Relaxed structures from a DFT study of a free-standing (11-20) film of 5 cation layers cut from α (corundum, R-3c) Ga2O3; indexed on a 5.0 × 5.0 × 13.4 Å cell, bare

They can include metastable forms, forms that only their symmetry keeps from distorting, and reference structures, such as a clean host or a free molecule. Many lattices were held, and may come from another functional. Learned potentials proposed many of the starting structures, and made any amorphous part.

A film (20 Ga and 30 O atoms), relaxed in r2SCAN+rVV10:
50
Lattice="5.3259 0 0 0.6492 7.2698 0 0 0 25.8" pbc="T T F"
O 0.961 0.155 6.997
O 3.216 4.579 6.986
O 0.298 2.878 7.088
Ga 2.078 3.162 7.632
Ga 4.961 1.098 7.842
Ga 2.613 6.211 7.84
Ga 4.858 4.444 7.945
O 4.622 6.476 8.306
O 3.223 1.942 8.45
O 1.311 4.556 8.709
O 0.252 1.68 9.532
O 3.968 4.306 9.684
O 2.489 6.565 9.745
Ga 4.085 2.528 10.337
Ga 4.391 6.221 10.262
Ga 1.653 1.018 10.511
Ga 1.984 4.71 10.468
O 3.557 0.718 11.083
O 2.162 2.89 11.119
O 5.789 5.486 11.355
O 3.11 5.421 11.963
O 4.825 2.904 12.134
O 0.9 0.702 12.216
Ga 4.314 1.069 12.854
Ga 1.375 2.597 12.928
Ga 4.6 4.674 12.872
Ga 1.66 6.202 12.946
O 5.074 6.569 13.584
O 1.149 4.367 13.666
O 2.865 1.851 13.837
O 0.185 1.786 14.445
O 3.812 4.382 14.681
O 2.418 6.553 14.716
Ga 3.99 2.561 15.332
Ga 4.321 6.253 15.289
Ga 1.584 1.05 15.538
Ga 1.889 4.743 15.463
O 3.485 0.706 16.055
O 2.006 2.966 16.116
O 5.723 5.591 16.268
O 4.664 2.715 17.091
O 2.751 5.329 17.35
O 1.352 0.795 17.494
Ga 1.116 2.827 17.855
Ga 3.361 1.061 17.96
Ga 1.013 6.174 17.958
Ga 3.896 4.109 18.168
O 5.677 4.393 18.712
O 2.759 2.692 18.814
O 5.013 7.116 18.803

A film (20 Ga and 30 O atoms), relaxed in r2SCAN+rVV10:
50
Lattice="5.3259 0 0 0.6492 7.2698 0 0 0 25.8" pbc="T T F"
O 4.716 3.472 7
O 3.109 6.323 6.99
O 5.383 0.755 7.101
Ga 3.601 0.469 7.64
Ga 0.722 2.538 7.849
Ga 3.714 4.69 7.837
Ga 1.469 6.457 7.954
O 1.703 4.419 8.31
O 2.465 1.692 8.464
O 5.014 6.336 8.709
O 5.438 1.959 9.541
O 3.833 4.33 9.742
O 2.353 6.591 9.691
Ga 1.93 4.666 10.273
Ga 1.593 1.102 10.356
Ga 4.02 2.612 10.498
Ga 4.329 6.174 10.464
O 3.521 0.733 11.095
O 2.13 2.908 11.116
O 0.522 5.392 11.356
O 3.191 5.455 11.958
O 0.878 0.712 12.138
O 4.801 2.91 12.213
Ga 4.319 1.036 12.863
Ga 1.38 2.564 12.922
Ga 4.644 4.67 12.937
Ga 1.705 6.199 12.878
O 5.125 6.545 13.587
O 1.202 4.347 13.662
O 2.866 1.82 13.842
O 0.197 1.758 14.444
O 3.845 4.368 14.704
O 2.453 6.543 14.683
Ga 4.004 2.539 15.336
Ga 4.343 6.247 15.301
Ga 1.916 4.737 15.444
Ga 1.604 1.031 15.527
O 3.507 0.695 16.058
O 2.028 2.956 16.109
O 5.761 5.594 16.259
O 4.688 2.702 17.091
O 2.787 5.326 17.336
O 1.377 0.784 17.49
Ga 1.143 2.822 17.846
Ga 3.386 1.054 17.963
Ga 1.044 6.173 17.951
Ga 3.924 4.104 18.16
O 5.706 4.39 18.699
O 2.782 2.688 18.81
O 5.039 7.107 18.8
